Relaxed structures from a DFT study of Gd in place of Hf paired with a vacancy of O at the 180° domain wall on (010) in polar orthorhombic (Pca21) Hf0.5Zr0.5O2

They can include metastable forms and reference structures, such as a clean host or a free molecule. Learned potentials proposed many of the starting structures, and made any amorphous part.

The defect with the wall at one place (GdHf27O111Zr28, charge +1), relaxed in r2SCAN+rVV10:
167
Lattice="5.0629 5.2509 0 -5.0629 5.2509 0 0.001 0.0001 35.2089" pbc="T T T"
O -1.22 1.372 0.227
O -3.768 6.504 0.23
O 1.295 6.504 0.23
O -1.22 6.624 0.227
Hf 0.074 2.805 1.148
Hf 0.075 8.056 1.147
Zr -2.458 5.073 1.153
Zr 2.604 5.074 1.153
O -3.107 3.271 2.101
O 1.956 3.271 2.101
O -0.566 4.561 2.13
O -0.566 9.811 2.13
O -0.548 1.937 2.879
O -3.091 5.898 2.904
O 1.972 5.898 2.904
O -0.548 7.188 2.879
Hf 0.104 0.176 3.84
Hf 0.104 5.428 3.84
Zr -2.427 7.707 3.833
Zr 2.636 7.707 3.833
O -1.158 3.867 4.807
O -3.704 4.014 4.804
O 1.359 4.014 4.805
O -1.158 9.118 4.808
O -1.149 1.238 5.222
O -1.149 6.488 5.222
O -3.696 6.644 5.224
O 1.367 6.644 5.225
Hf 0.104 2.802 6.156
Zr -2.428 5.087 6.164
Zr 2.636 5.087 6.164
Hf 0.104 8.051 6.159
O -3.113 3.296 7.146
O 1.947 3.297 7.146
O -0.571 4.543 7.175
O -0.569 9.796 7.172
O -0.556 1.925 7.88
O -3.098 5.918 7.907
O 1.968 5.915 7.91
O -0.554 7.178 7.882
Hf 0.121 0.183 8.849
Zr -2.411 7.716 8.843
Zr 2.657 7.715 8.84
Hf 0.122 5.426 8.852
O -1.139 3.86 9.837
O -3.685 4.025 9.83
O 1.373 4.023 9.839
O -1.142 9.125 9.831
O -1.124 6.494 10.24
O -3.672 6.656 10.242
O 1.394 6.656 10.246
O -1.122 1.243 10.252
Hf 0.124 2.801 11.186
Zr -2.405 5.094 11.173
Zr 2.658 5.097 11.181
Hf 0.13 8.07 11.155
O -3.096 3.303 12.183
O 1.973 3.301 12.167
O -0.535 4.555 12.181
O -0.531 9.812 12.189
O -3.079 5.903 12.918
O 2.004 5.927 12.94
O -0.533 7.187 12.887
O -0.533 1.938 12.954
Hf 0.13 5.474 13.844
Zr -2.363 7.705 13.832
Hf 0.137 0.177 13.887
Zr 2.659 7.731 13.876
O -1.126 3.932 14.812
O 1.383 4.035 14.82
O -1.145 9.142 14.803
O -3.675 4.033 14.906
O -3.632 6.669 15.222
O -1.102 6.487 15.287
O 1.408 6.672 15.265
O -1.086 1.326 15.407
Hf 0.218 2.905 16.023
Zr -2.408 5.084 16.248
Zr 2.652 5.102 16.247
Hf 0.107 8.055 16.227
O -0.669 9.767 17.131
O 1.861 3.355 17.247
O -3.208 3.374 17.334
O -0.631 4.318 17.312
O -3.106 6.047 17.869
O -0.526 7.122 17.945
O 2.058 5.986 17.993
Gd -4.94 5.28 18.987
Hf 0.099 5.372 18.974
Zr -2.418 7.695 18.973
Zr 2.468 7.756 19.105
O -1.143 3.816 19.89
O 1.372 4.028 19.931
O -3.674 3.948 20.089
O -1.194 8.969 20.055
O -1.218 1.319 20.257
O -1.16 6.394 20.302
O 1.296 6.6 20.378
O -3.655 6.683 20.375
Hf 0.099 2.778 21.326
Zr -2.412 5.086 21.402
Zr 2.634 5.062 21.359
Hf 0.072 7.994 21.411
O -3.125 3.257 22.33
O 1.931 3.292 22.305
O -0.573 4.538 22.297
O -0.568 9.81 22.3
O -0.606 1.901 23.018
O -3.15 5.895 23.084
O 1.905 5.893 23.062
O -0.649 7.135 23.055
Hf 0.046 0.165 24.055
Hf 0.051 5.402 24.062
Zr -2.503 7.694 24.061
Zr 2.584 7.683 24.056
O 1.263 3.868 24.973
O -1.247 3.985 24.96
O 3.811 3.986 24.955
O 1.265 9.115 24.967
O 1.291 1.359 25.412
O -1.221 6.494 25.417
O 3.848 6.492 25.411
O 1.292 6.602 25.404
Hf 0.004 2.794 26.367
Zr -2.526 5.062 26.366
Zr 2.541 5.062 26.37
Hf 0.005 8.043 26.357
O -1.876 3.255 27.284
O 0.648 4.553 27.318
O -1.876 8.506 27.284
O 0.644 9.805 27.316
O 0.648 1.923 28.07
O -1.874 5.888 28.093
O 3.193 5.891 28.092
O 0.649 7.173 28.064
Zr -2.53 7.695 29.049
Zr 2.532 7.695 29.049
Hf 0.002 0.164 29.055
Hf 0.001 5.417 29.054
O 1.26 3.859 29.988
O -1.257 3.999 29.985
O 3.805 3.999 29.984
O 1.26 9.109 29.988
O -1.252 1.373 30.416
O -3.797 6.486 30.413
O 1.265 6.486 30.412
O -1.251 6.625 30.416
Hf 0.004 2.794 31.367
Zr -2.527 5.072 31.376
Zr 2.535 5.072 31.376
Hf 0.004 8.045 31.368
O -1.866 3.266 32.308
O 0.652 4.557 32.332
O -1.866 8.517 32.308
O 0.652 9.808 32.332
O 0.667 1.933 33.086
O -1.856 5.889 33.114
O 3.207 5.889 33.114
O 0.668 7.184 33.086
Hf 0.029 0.178 34.06
Hf 0.029 5.429 34.06
Zr -2.501 7.696 34.056
Zr 2.562 7.696 34.056
O -1.193 3.878 34.984
O -3.74 3.998 34.985
O 1.323 3.998 34.985
O -1.193 9.129 34.984
